Relaxed point defects in CdAgGaTe3 (I-42d)

Each is one defect in a periodic cell, named by the atoms that it adds and removes. Nearby atoms may have rearranged, and its site needn't be the most stable one. Unless it was free, the lattice is the bulk crystal's, which may come from another functional.

One Te vacancy (Ag16Cd16Ga16Te47, charge +2), relaxed in r2SCAN+rVV10:
95
Lattice="0 12.7714 0 12.7714 6.3857 0 3.1929 -3.1929 -18.5855" pbc="T T T"
Cd 12.66 6.346 -18.577
Te 14.216 4.621 -16.991
Te 7.917 4.687 -16.967
Te 11.266 1.653 -16.917
Te 4.853 8.089 -16.901
Te 11.228 8.078 -16.901
Te 7.936 11.097 -16.897
Te 14.343 11.091 -16.837
Ag 9.559 6.383 -15.479
Ag 9.68 12.722 -15.505
Ga 12.748 3.169 -15.367
Ag 3.225 6.435 -15.438
Ga 6.397 9.569 -15.39
Ga 12.755 9.562 -15.378
Ag 2.794 -0.37 -15.141
Ga 6.823 3.597 -14.923
Te 7.931 1.499 -13.974
Te 4.925 11.244 -13.976
Te 11.247 4.805 -13.937
Te 7.924 7.995 -13.928
Te 14.307 8.033 -13.889
Te 11.265 11.164 -13.901
Te 14.304 14.381 -13.917
Te 4.881 4.877 -13.83
Ag 9.525 3.208 -12.45
Ag 3.219 9.664 -12.464
Ga 12.77 12.799 -12.455
Ga 6.364 0.023 -12.38
Ga 12.764 6.4 -12.447
Ga 6.398 6.51 -12.355
Ag 9.581 9.579 -12.379
Ag 3.214 3.226 -12.338
Te 14.303 4.879 -10.97
Te 11.204 14.308 -10.985
Te 4.846 1.537 -10.911
Te 7.924 4.907 -10.948
Te 11.233 7.9 -10.945
Te 4.812 7.99 -10.924
Te 7.926 11.268 -10.95
Te 14.298 11.293 -10.947
Cd 3.17 -0.013 -9.275
Cd 6.41 3.218 -9.258
Cd 3.196 6.4 -9.278
Cd 9.6 6.382 -9.26
Cd 12.773 9.587 -9.286
Cd 9.587 12.785 -9.287
Cd 12.764 15.96 -9.309
Cd 6.389 9.615 -9.247
Te 1.683 1.67 -7.621
Te 4.703 4.737 -7.621
Te 11.103 4.71 -7.618
Te 8.067 8.048 -7.627
Te 1.674 8.055 -7.632
Te 4.691 11.128 -7.604
Te 11.075 11.107 -7.63
Te 8.078 14.432 -7.615
Ag 6.382 6.397 -6.196
Ag 12.778 6.383 -6.2
Ag 6.388 12.781 -6.185
Ag 12.755 12.776 -6.22
Ga 3.207 3.187 -6.121
Ga 3.186 9.574 -6.121
Ga 9.564 9.582 -6.117
Ga 9.596 15.955 -6.111
Te 1.597 4.731 -4.691
Te 8.002 4.735 -4.683
Te 11.157 8.035 -4.685
Te 4.781 8.051 -4.661
Te 1.612 11.115 -4.665
Te 7.972 11.106 -4.654
Te 11.183 14.417 -4.652
Te 4.798 1.669 -4.645
Ga 12.777 9.574 -3.309
Ga 6.436 3.198 -3.248
Ag 3.188 6.371 -3.158
Ga 6.373 9.578 -3.22
Ga 12.789 15.968 -3.249
Ag 9.582 6.383 -3.122
Ag 9.59 12.749 -3.113
Ag 3.216 12.763 -3.109
Te 1.383 1.572 -1.746
Te 4.9 4.736 -1.72
Te 1.539 8.044 -1.695
Te 7.855 8.013 -1.706
Te 11.202 10.97 -1.71
Te 4.886 11.106 -1.662
Te 7.912 14.431 -1.685
Te 11.252 17.455 -1.711
Cd 3.514 2.7 -0.479
Cd 12.329 13.047 -0.386
Cd 6.438 6.324 0
Cd 3.159 9.635 -0.005
Cd 6.41 12.775 -0.013
Cd 9.605 15.938 -0.003
Cd 12.725 19.069 -0.005

One Te vacancy (Ag16Cd16Ga16Te47, charge -2), relaxed in r2SCAN+rVV10:
95
Lattice="0 12.7714 0 12.7714 6.3857 0 3.1929 -3.1929 -18.5855" pbc="T T T"
Cd 9.524 3.21 -18.559
Cd 5.909 0.317 -18.529
Cd 9.517 9.683 -18.546
Cd 12.943 12.613 -18.498
Cd 4.146 2.368 -18.019
Te 14.583 10.774 -17.077
Te 7.728 11.243 -17.065
Te 11.26 1.597 -16.981
Te 14.208 4.667 -17.049
Te 4.865 8.027 -16.94
Te 11.202 8.115 -16.91
Te 7.828 4.587 -16.847
Ga 5.752 3.017 -15.694
Ag 3.121 6.298 -15.556
Ga 12.722 3.16 -15.459
Ag 9.5 6.37 -15.533
Ga 6.386 9.619 -15.501
Ga 12.846 9.636 -15.497
Ag 9.465 12.781 -15.514
Ag 2.876 -0.253 -15.281
Te 7.756 1.678 -14.109
Te 11.239 4.806 -13.987
Te 7.905 8.057 -13.984
Te 4.895 11.237 -13.997
Te 11.276 11.223 -14.045
Te 14.31 14.378 -14.017
Te 4.866 4.942 -13.893
Te 14.313 8.062 -13.911
Ga 6.457 0.073 -12.547
Ag 9.461 3.194 -12.538
Ga 12.77 6.402 -12.518
Ga 6.332 6.516 -12.477
Ag 3.189 9.629 -12.487
Ag 9.624 9.635 -12.479
Ga 12.765 12.81 -12.543
Ag 3.257 3.305 -12.386
Te 4.868 1.518 -10.978
Te 7.897 4.937 -11.004
Te 14.303 4.896 -10.981
Te 11.23 7.912 -10.986
Te 7.938 11.288 -10.998
Te 14.263 11.306 -10.964
Te 11.202 14.333 -11.049
Te 4.833 8.03 -10.914
Cd 3.207 0.019 -9.3
Cd 6.398 3.227 -9.323
Cd 3.196 6.42 -9.316
Cd 9.569 6.386 -9.307
Cd 12.765 9.586 -9.292
Cd 6.393 9.677 -9.262
Cd 9.602 12.799 -9.331
Cd 12.757 15.959 -9.332
Te 1.689 1.67 -7.608
Te 4.691 4.738 -7.634
Te 11.109 4.742 -7.628
Te 1.673 8.061 -7.628
Te 8.064 8.071 -7.631
Te 11.078 11.125 -7.625
Te 4.695 11.159 -7.564
Te 8.104 14.463 -7.641
Ag 6.386 6.395 -6.177
Ag 6.459 12.792 -6.153
Ag 12.793 12.758 -6.16
Ga 3.193 3.214 -6.075
Ag 12.806 6.363 -6.137
Ga 3.189 9.574 -6.081
Ga 9.575 9.583 -6.096
Ga 9.626 15.964 -6.085
Te 7.999 4.714 -4.654
Te 4.835 1.696 -4.645
Te 1.602 4.715 -4.597
Te 4.782 8.041 -4.619
Te 11.176 8.065 -4.647
Te 1.589 11.041 -4.581
Te 8.028 11.115 -4.592
Te 11.191 14.412 -4.609
Ga 6.395 9.576 -3.171
Ga 6.412 3.222 -3.128
Ag 9.592 6.374 -3.1
Ga 12.72 9.588 -3.124
Ag 3.26 12.742 -3.147
Ga 12.818 15.856 -3.064
Ag 3.174 6.421 -3.001
Ag 9.684 12.694 -2.989
Te 1.519 1.603 -1.757
Te 7.904 8.044 -1.658
Te 7.943 14.418 -1.652
Te 11.26 17.452 -1.657
Te 4.85 4.667 -1.611
Te 4.902 11.109 -1.644
Te 1.422 7.901 -1.459
Te 11.487 11.227 -1.493
Cd 9.567 9.732 -0.103
Cd 3.26 9.474 -0.011
Cd 0.049 12.746 -0.034

One Te vacancy (Ag16Cd16Ga16Te47, charge +1, atomic moments summing to 0.6 μB), relaxed in r2SCAN+rVV10:
95
Lattice="0 12.7714 0 12.7714 6.3857 0 3.1929 -3.1929 -18.5855" pbc="T T T"
Cd 9.637 3.234 -18.566
Cd 12.64 6.353 -18.567
Cd 9.627 9.555 -18.576
Cd 12.79 12.755 -18.56
Cd 15.918 15.884 -18.58
Te 7.769 4.59 -17.047
Te 14.211 4.625 -16.987
Te 11.241 1.666 -16.92
Te 4.868 8.076 -16.937
Te 7.951 11.069 -16.888
Te 11.189 8.02 -16.848
Te 14.338 11.086 -16.825
Ag 9.412 6.259 -15.535
Ag 9.712 12.699 -15.478
Ga 12.739 3.16 -15.368
Ag 3.263 6.424 -15.437
Ga 6.386 9.547 -15.389
Ga 12.766 9.518 -15.379
Ag 2.813 -0.398 -15.12
Ga 7.409 4.052 -14.421
Te 7.813 1.39 -14.099
Te 11.239 4.807 -13.95
Te 4.914 4.89 -13.851
Te 7.889 7.963 -13.919
Te 14.336 8.022 -13.875
Te 11.279 11.119 -13.901
Te 4.916 11.184 -13.942
Te 14.301 14.356 -13.943
Ag 9.334 3.215 -12.597
Ga 12.763 6.395 -12.462
Ag 3.165 9.639 -12.455
Ga 12.748 12.799 -12.474
Ag 3.273 3.252 -12.354
Ag 9.548 9.563 -12.393
Ga 6.435 12.748 -12.407
Ga 6.268 6.537 -12.344
Te 11.147 14.363 -11.08
Te 14.283 4.88 -10.957
Te 11.227 7.895 -10.957
Te 14.29 11.291 -10.97
Te 4.869 1.492 -10.95
Te 7.867 4.945 -10.933
Te 4.781 8.05 -10.853
Te 7.927 11.217 -10.9
Cd 3.186 -0.005 -9.297
Cd 6.389 3.191 -9.29
Cd 3.166 6.397 -9.283
Cd 9.602 6.373 -9.269
Cd 12.775 9.589 -9.309
Cd 9.613 12.806 -9.341
Cd 12.728 15.928 -9.343
Cd 6.393 9.618 -9.168
Te 11.082 11.118 -7.655
Te 1.687 1.673 -7.638
Te 4.696 4.733 -7.643
Te 11.102 4.697 -7.624
Te 8.082 8.021 -7.595
Te 1.649 8.059 -7.631
Te 4.672 11.148 -7.573
Te 8.085 14.428 -7.647
Ag 6.359 6.378 -6.183
Ag 12.781 6.383 -6.223
Ag 6.405 12.799 -6.19
Ag 12.747 12.769 -6.208
Ga 3.203 3.196 -6.132
Ga 3.167 9.575 -6.115
Ga 9.58 9.594 -6.131
Ga 9.58 15.95 -6.122
Te 4.8 1.682 -4.657
Te 1.604 4.737 -4.682
Te 7.995 4.72 -4.678
Te 4.773 8.055 -4.661
Te 11.181 8.052 -4.698
Te 1.594 11.117 -4.663
Te 7.987 11.115 -4.67
Te 11.168 14.42 -4.653
Ga 12.784 9.581 -3.29
Ga 6.432 3.191 -3.223
Ag 9.614 6.369 -3.155
Ga 6.384 9.585 -3.237
Ga 12.78 15.961 -3.244
Ag 3.209 6.354 -3.131
Ag 9.599 12.737 -3.097
Ag 3.194 12.793 -3.132
Te 7.893 8.019 -1.753
Te 1.394 1.591 -1.723
Te 4.936 4.745 -1.691
Te 1.549 8.062 -1.709
Te 11.217 10.978 -1.682
Te 4.91 11.152 -1.716
Te 7.922 14.423 -1.671
Te 11.25 17.452 -1.701
Cd 3.54 2.713 -0.448
Cd 12.352 13.074 -0.373
Cd 3.233 9.654 -0.038

One Te vacancy (Ag16Cd16Ga16Te47, charge -1, atomic moments summing to 0.6 μB), relaxed in r2SCAN+rVV10:
95
Lattice="0 12.7714 0 12.7714 6.3857 0 3.1929 -3.1929 -18.5855" pbc="T T T"
Cd 9.576 3.195 -18.573
Cd 9.52 9.691 -18.56
Cd 5.971 0.324 -18.493
Cd 12.946 12.625 -18.512
Cd 4.124 2.477 -17.949
Te 14.204 4.664 -17.053
Te 14.566 10.776 -17.065
Te 11.267 1.588 -16.971
Te 7.731 11.239 -17.046
Te 7.881 4.639 -16.886
Te 4.854 8.031 -16.938
Te 11.201 8.125 -16.918
Ga 5.952 3.086 -15.738
Ag 3.091 6.323 -15.572
Ga 12.729 3.162 -15.456
Ag 9.537 6.399 -15.499
Ga 6.371 9.615 -15.492
Ga 12.832 9.629 -15.477
Ag 9.47 12.785 -15.515
Ag 2.861 -0.261 -15.279
Te 7.735 1.674 -14.124
Te 11.243 4.797 -13.982
Te 4.829 4.861 -13.975
Te 7.893 8.046 -13.985
Te 4.874 11.228 -13.998
Te 11.256 11.216 -14.036
Te 14.301 14.373 -14.004
Te 14.298 8.047 -13.911
Ga 6.41 0.069 -12.544
Ag 9.458 3.191 -12.543
Ga 6.346 6.437 -12.535
Ga 12.769 6.389 -12.5
Ag 3.185 9.621 -12.474
Ag 9.612 9.623 -12.464
Ga 12.75 12.803 -12.535
Ag 3.236 3.276 -12.384
Te 4.854 1.521 -10.97
Te 7.894 4.915 -11.009
Te 14.302 4.884 -10.969
Te 11.226 7.904 -10.983
Te 4.837 7.957 -10.978
Te 7.92 11.296 -11.014
Te 14.264 11.302 -10.972
Te 11.183 14.327 -11.048
Cd 3.203 0.009 -9.286
Cd 6.393 3.219 -9.309
Cd 3.19 6.419 -9.315
Cd 9.563 6.386 -9.303
Cd 6.382 9.633 -9.308
Cd 12.77 9.578 -9.294
Cd 9.588 12.791 -9.325
Cd 12.734 15.962 -9.322
Te 1.683 1.661 -7.603
Te 4.689 4.741 -7.634
Te 11.086 4.738 -7.61
Te 1.673 8.068 -7.631
Te 8.063 8.074 -7.632
Te 4.714 11.137 -7.585
Te 11.084 11.123 -7.631
Te 8.092 14.452 -7.629
Ag 6.387 6.395 -6.183
Ag 12.795 12.758 -6.171
Ga 3.191 3.213 -6.084
Ag 12.799 6.358 -6.134
Ga 3.192 9.582 -6.088
Ga 9.579 9.589 -6.097
Ag 6.455 12.77 -6.147
Ga 9.601 15.957 -6.067
Te 4.821 1.686 -4.649
Te 1.607 4.722 -4.605
Te 7.975 4.716 -4.636
Te 4.789 8.052 -4.628
Te 11.183 8.074 -4.636
Te 1.59 11.045 -4.576
Te 8.05 11.126 -4.573
Te 11.193 14.405 -4.61
Ga 6.397 9.584 -3.178
Ga 6.386 3.204 -3.126
Ag 9.591 6.376 -3.106
Ga 12.737 9.602 -3.125
Ag 3.235 12.762 -3.133
Ga 12.815 15.853 -3.073
Ag 3.173 6.439 -3.026
Ag 9.717 12.692 -2.959
Te 1.535 1.656 -1.703
Te 7.916 8.06 -1.663
Te 4.904 11.126 -1.655
Te 7.944 14.426 -1.655
Te 11.27 17.459 -1.665
Te 4.837 4.699 -1.608
Te 1.436 7.903 -1.458
Te 11.543 11.231 -1.446
Cd 9.578 9.74 -0.098
Cd 3.243 9.517 -0.035
Cd 0.045 12.752 -0.036

One Cd vacancy (Ag16Cd15Ga16Te48, charge -2), relaxed in r2SCAN+rVV10:
95
Lattice="0 12.7714 0 12.7714 6.3857 0 3.1929 -3.1929 -18.5855" pbc="T T T"
Cd 12.915 6.28 -18.486
Cd 6.253 6.493 -18.486
Te 14.461 4.403 -17.142
Te 4.697 8.362 -17.144
Te 7.878 4.717 -16.956
Te 11.278 8.047 -16.957
Te 4.845 1.634 -16.933
Te 11.24 1.687 -16.916
Te 7.916 11.076 -16.917
Te 14.309 11.133 -16.931
Ag 3.063 -0.136 -15.642
Ag 3.316 6.522 -15.644
Ga 12.829 3.269 -15.493
Ag 9.576 6.385 -15.517
Ga 6.327 9.496 -15.492
Ag 9.578 12.768 -15.5
Ga 6.358 3.183 -15.447
Ga 12.793 9.584 -15.447
Te 7.897 1.6 -13.96
Te 4.84 4.833 -14.008
Te 11.259 4.796 -13.97
Te 14.321 7.944 -14.007
Te 7.899 7.977 -13.967
Te 4.854 11.175 -14.004
Te 11.26 11.166 -13.957
Te 14.299 14.36 -14.001
Ga 6.358 -0.016 -12.531
Ag 3.193 3.198 -12.472
Ga 6.382 6.383 -12.514
Ga 12.775 6.394 -12.516
Ag 3.19 9.58 -12.46
Ga 12.791 12.787 -12.524
Ag 9.587 3.195 -12.431
Ag 9.569 9.579 -12.425
Te 4.843 1.513 -10.985
Te 7.912 4.874 -10.974
Te 14.301 4.876 -10.979
Te 4.847 7.894 -10.976
Te 11.243 7.897 -10.971
Te 7.902 11.27 -10.975
Te 14.31 11.259 -10.981
Te 11.239 14.27 -10.972
Cd 3.184 0.007 -9.298
Cd 6.377 3.185 -9.299
Cd 3.197 6.38 -9.289
Cd 9.578 6.383 -9.294
Cd 6.379 9.575 -9.293
Cd 12.771 9.59 -9.29
Cd 9.567 12.771 -9.287
Cd 12.767 15.964 -9.295
Te 1.682 1.666 -7.61
Te 4.712 4.72 -7.602
Te 11.085 4.724 -7.611
Te 1.691 8.053 -7.613
Te 8.081 8.054 -7.615
Te 4.687 11.107 -7.618
Te 11.077 11.107 -7.605
Te 8.061 14.437 -7.602
Ag 6.356 12.78 -6.151
Ag 12.772 12.774 -6.163
Ga 3.194 3.192 -6.069
Ag 6.413 6.376 -6.147
Ag 12.771 6.385 -6.133
Ga 3.177 9.594 -6.054
Ga 9.576 15.968 -6.067
Ga 9.598 9.557 -6.048
Te 4.756 1.65 -4.583
Te 1.592 4.705 -4.624
Te 8.015 4.735 -4.579
Te 11.18 8.046 -4.582
Te 4.803 8.058 -4.63
Te 1.595 11.104 -4.585
Te 7.971 11.098 -4.633
Te 11.181 14.453 -4.623
Ga 6.384 3.193 -3.156
Ag 3.197 6.383 -3.09
Ga 12.854 9.522 -3.083
Ga 6.386 9.579 -3.127
Ag 9.572 12.775 -3.091
Ga 12.69 16.026 -3.08
Ag 3.049 12.9 -2.954
Ag 9.719 6.257 -2.949
Te 7.938 8.039 -1.664
Te 1.517 8.058 -1.669
Te 4.835 11.121 -1.667
Te 11.258 11.105 -1.67
Te 4.852 4.695 -1.638
Te 7.915 14.46 -1.638
Te 1.224 1.505 -1.436
Te 11.552 17.656 -1.428
Cd 3.105 3.054 -0.097
Cd 9.671 16.1 -0.1
Cd 0.002 6.387 -0.001
Cd 6.393 6.391 -0.007
Cd 6.38 12.761 -0.007

One Ga vacancy (Ag16Cd16Ga15Te48, charge -3), relaxed in r2SCAN+rVV10:
95
Lattice="0 12.7714 0 12.7714 6.3857 0 3.1929 -3.1929 -18.5855" pbc="T T T"
Te 4.856 1.699 -16.926
Te 11.227 1.693 -16.902
Te 7.911 4.703 -16.945
Te 14.324 4.693 -16.898
Te 4.864 8.069 -16.944
Te 11.245 8.081 -16.933
Te 7.914 11.069 -16.928
Te 14.303 11.074 -16.922
Ag 3.222 0.001 -15.464
Ag 3.183 6.403 -15.489
Ag 9.581 6.382 -15.497
Ag 9.565 12.758 -15.481
Ga 6.386 3.209 -15.402
Ga 12.773 3.193 -15.383
Ga 6.378 9.573 -15.394
Ga 12.773 9.571 -15.394
Te 7.909 1.602 -13.948
Te 4.872 4.816 -13.944
Te 11.258 4.806 -13.932
Te 7.904 7.968 -13.94
Te 14.292 7.968 -13.937
Te 4.866 11.164 -13.909
Te 11.251 11.176 -13.941
Te 14.302 14.376 -13.916
Ga 6.398 0.009 -12.458
Ga 12.769 12.767 -12.455
Ag 3.199 3.203 -12.427
Ag 9.568 3.214 -12.402
Ga 6.361 6.417 -12.424
Ga 12.807 6.36 -12.422
Ag 9.584 9.565 -12.404
Ag 3.194 9.578 -12.315
Te 4.849 1.522 -10.977
Te 7.923 11.254 -10.967
Te 14.312 11.254 -10.97
Te 11.232 14.292 -10.97
Te 7.913 4.884 -10.942
Te 14.309 4.891 -10.878
Te 4.853 7.877 -10.875
Te 11.242 7.888 -10.948
Cd 6.365 3.193 -9.254
Cd 12.791 9.576 -9.257
Cd 9.579 12.771 -9.282
Cd 3.374 -0.079 -9.188
Cd 9.579 6.385 -9.235
Cd 3.015 6.468 -9.177
Cd 6.283 9.74 -9.181
Cd 12.87 15.801 -9.182
Te 1.709 1.637 -7.634
Te 4.684 4.75 -7.63
Te 11.12 4.71 -7.633
Te 8.047 8.067 -7.633
Te 11.096 11.121 -7.607
Te 8.074 14.43 -7.607
Te 1.837 8.201 -7.469
Te 4.553 10.97 -7.474
Ag 6.319 12.684 -6.327
Ag 12.841 12.873 -6.327
Ga 3.193 3.194 -6.112
Ag 12.85 6.321 -6.086
Ag 6.32 6.453 -6.089
Ga 9.553 9.588 -6.102
Ga 9.62 15.958 -6.101
Te 4.721 8.203 -4.763
Te 1.674 10.948 -4.762
Te 4.791 1.631 -4.669
Te 7.979 4.718 -4.681
Te 1.596 4.758 -4.672
Te 11.188 8.053 -4.68
Te 7.955 11.095 -4.646
Te 11.205 14.444 -4.639
Ga 6.354 9.438 -3.266
Ga 12.81 16.102 -3.266
Ga 6.369 3.19 -3.238
Ag 3.297 6.47 -3.219
Ga 12.79 9.588 -3.237
Ag 3.086 12.693 -3.217
Ag 9.578 12.769 -3.155
Ag 9.584 6.384 -3.138
Te 1.523 1.661 -1.697
Te 4.863 4.729 -1.697
Te 7.944 8.05 -1.651
Te 1.501 8.061 -1.732
Te 4.891 11.098 -1.739
Te 11.276 11.113 -1.685
Te 7.884 14.432 -1.689
Te 11.224 17.49 -1.647
Cd 0.032 6.421 -0.054
Cd 3.198 9.583 -0.09
Cd 6.356 12.737 -0.058
Cd 3.195 3.194 -0.025
Cd 6.394 6.384 -0.045
Cd 12.768 6.388 -0.043
Cd 9.614 9.578 -0.002
Cd 9.554 15.957 -0.002

One Ga vacancy (Ag16Cd16Ga15Te48, charge -2, atomic moments summing to 0.7 μB), relaxed in r2SCAN+rVV10:
95
Lattice="0 12.7714 0 12.7714 6.3857 0 3.1929 -3.1929 -18.5855" pbc="T T T"
Cd 12.756 12.763 -18.583
Te 4.857 1.696 -16.929
Te 11.229 1.689 -16.904
Te 7.913 4.701 -16.939
Te 14.32 4.695 -16.904
Te 4.864 8.069 -16.945
Te 11.241 8.079 -16.931
Te 7.913 11.077 -16.935
Te 14.306 11.072 -16.92
Ag 3.217 0.002 -15.466
Ag 3.186 6.402 -15.487
Ag 9.578 6.385 -15.49
Ag 9.566 12.759 -15.479
Ga 6.385 3.206 -15.399
Ga 12.774 3.193 -15.385
Ga 6.378 9.576 -15.397
Ga 12.773 9.569 -15.392
Te 7.908 1.599 -13.943
Te 4.869 4.81 -13.938
Te 11.258 4.806 -13.933
Te 7.902 7.974 -13.938
Te 14.296 7.97 -13.932
Te 4.863 11.166 -13.916
Te 11.25 11.174 -13.94
Te 14.304 14.375 -13.92
Ga 6.393 0.006 -12.46
Ga 12.772 12.767 -12.461
Ag 3.204 3.198 -12.414
Ag 9.573 3.211 -12.405
Ga 6.364 6.414 -12.429
Ga 12.803 6.363 -12.428
Ag 9.583 9.568 -12.401
Ag 3.197 9.577 -12.326
Te 4.84 1.501 -10.954
Te 7.916 11.249 -10.96
Te 14.314 11.259 -10.962
Te 11.236 14.29 -10.968
Te 7.917 4.883 -10.945
Te 14.299 4.874 -10.887
Te 4.847 7.876 -10.883
Te 11.24 7.887 -10.95
Cd 6.362 3.203 -9.268
Cd 12.791 9.567 -9.268
Cd 9.582 12.769 -9.289
Cd 3.337 -0.11 -9.192
Cd 9.584 6.382 -9.242
Cd 3.019 6.481 -9.184
Cd 6.289 9.712 -9.201
Cd 12.862 15.803 -9.189
Te 1.714 1.627 -7.629
Te 11.118 4.701 -7.623
Te 4.679 4.76 -7.634
Te 8.055 8.069 -7.633
Te 11.108 11.123 -7.61
Te 8.057 14.423 -7.618
Te 1.862 8.238 -7.463
Te 4.565 10.941 -7.454
Ag 6.334 12.68 -6.285
Ag 12.845 12.888 -6.314
Ga 3.198 3.196 -6.122
Ag 12.85 6.318 -6.095
Ag 6.323 6.456 -6.111
Ga 9.568 9.582 -6.107
Ga 9.593 15.962 -6.106
Te 4.73 8.216 -4.762
Te 1.677 10.938 -4.754
Te 4.778 1.629 -4.666
Te 7.97 4.732 -4.676
Te 1.608 4.763 -4.68
Te 11.194 8.048 -4.676
Te 7.969 11.091 -4.642
Te 11.199 14.453 -4.65
Ga 12.804 16.09 -3.254
Ga 6.374 3.185 -3.243
Ag 3.29 6.477 -3.21
Ga 6.357 9.471 -3.249
Ga 12.785 9.597 -3.241
Ag 3.081 12.691 -3.206
Ag 9.584 12.777 -3.152
Ag 9.585 6.384 -3.13
Te 1.52 1.669 -1.708
Te 4.87 4.739 -1.718
Te 7.929 8.047 -1.663
Te 1.504 8.062 -1.731
Te 4.883 11.109 -1.732
Te 11.272 11.114 -1.689
Te 7.888 14.435 -1.692
Te 11.227 17.49 -1.652
Cd 3.2 9.582 -0.077
Cd 6.362 12.744 -0.05
Cd 3.196 3.202 -0.033
Cd 0.028 6.415 -0.05
Cd 6.395 6.384 -0.035
Cd 12.769 6.39 -0.041
Cd 9.602 9.577 -0.002

One interstitial Te atom (Ag16Cd16Ga16Te49, charge -2), loosely relaxed in r2SCAN+rVV10:
97
Lattice="0 12.7714 0 12.7714 6.3857 0 3.1929 -3.1929 -18.5855" pbc="T T T"
Cd 3.22 -3.141 -18.559
Cd 6.511 -0.008 -18.492
Cd 9.54 3.043 -18.547
Cd 12.728 6.322 -18.49
Cd 6.399 6.382 -18.502
Cd 13.046 12.913 -18.272
Te 4.934 1.734 -16.887
Te 7.974 4.711 -16.864
Te 4.763 8.02 -16.867
Te 11.217 8.13 -16.945
Te 7.844 10.815 -16.941
Te 14.44 4.832 -16.835
Te 14.431 11.01 -16.795
Te 11.414 1.981 -16.667
Ag 9.614 12.708 -15.83
Ag 3.297 0.129 -15.395
Ag 9.597 6.448 -15.442
Ga 12.754 9.579 -15.375
Ga 6.433 3.24 -15.336
Ag 3.165 6.408 -15.332
Ga 6.255 9.577 -15.347
Ga 12.886 3.464 -15.21
Te 7.962 1.495 -14.052
Te 11.228 11.256 -14.016
Te 4.89 4.814 -13.863
Te 7.862 8.004 -13.919
Te 14.288 8.018 -13.886
Te 11.259 4.945 -13.787
Te 4.809 11.2 -13.837
Te 14.323 14.453 -13.832
Ga 6.418 0.021 -12.477
Ag 9.576 3.119 -12.499
Ag 9.556 9.669 -12.482
Ga 12.748 12.816 -12.494
Ag 3.216 3.2 -12.362
Ga 6.423 6.4 -12.416
Ga 12.777 6.503 -12.352
Ag 3.19 9.62 -12.245
Te 7.906 4.761 -10.993
Te 11.157 7.991 -10.956
Te 14.289 11.304 -10.997
Te 4.877 1.51 -10.939
Te 14.283 4.94 -10.853
Te 4.916 7.936 -10.891
Te 7.914 11.275 -10.93
Te 11.205 14.275 -10.932
Cd 9.603 6.272 -9.397
Cd 3.2 6.404 -9.325
Cd 12.701 9.681 -9.34
Cd 12.738 15.961 -9.264
Cd 3.274 -0.012 -9.204
Cd 6.355 3.192 -9.206
Cd 6.409 9.629 -9.169
Cd 9.54 12.782 -9.227
Te 1.584 1.69 -7.754
Te 8.075 7.869 -7.717
Te 4.598 4.72 -7.628
Te 11.046 4.702 -7.596
Te 1.715 8.075 -7.642
Te 11.006 11.045 -7.592
Te 4.797 11.199 -7.46
Te 8.039 14.434 -7.535
Ag 12.871 6.298 -6.271
Ag 12.637 12.883 -6.311
Ag 6.351 6.327 -6.194
Ga 2.933 3.262 -6.148
Ga 9.675 9.236 -6.13
Ga 3.236 9.575 -6.089
Ga 9.49 3.252 -6.014
Ag 6.399 12.946 -5.845
Te 8.072 10.772 -4.813
Te 4.506 1.904 -4.69
Te 1.354 4.799 -4.7
Te 4.765 7.992 -4.652
Te 11.324 7.857 -4.598
Te 1.642 11.097 -4.632
Te 11.207 14.549 -4.648
Te 7.897 4.734 -4.537
Ag 9.957 12.485 -3.33
Ag 2.974 6.445 -3.209
Ga 6.383 9.515 -3.19
Ga 12.814 9.5 -3.157
Te 7.439 13.53 -3.164
Ag 9.525 6.409 -3.076
Ag 3.256 12.764 -3.125
Ga 12.781 16.032 -3.148
Ga 6.401 3.142 -2.937
Te 4.654 4.875 -1.754
Te 1.598 1.66 -1.623
Te 7.849 8.005 -1.588
Te 1.469 8.099 -1.62
Te 4.853 11.035 -1.646
Te 11.303 10.974 -1.582
Te 11.256 17.551 -1.628
Cd 6.705 12.81 -0.389
Te 7.24 15.563 -0.258
Cd 0.031 6.339 -0.006
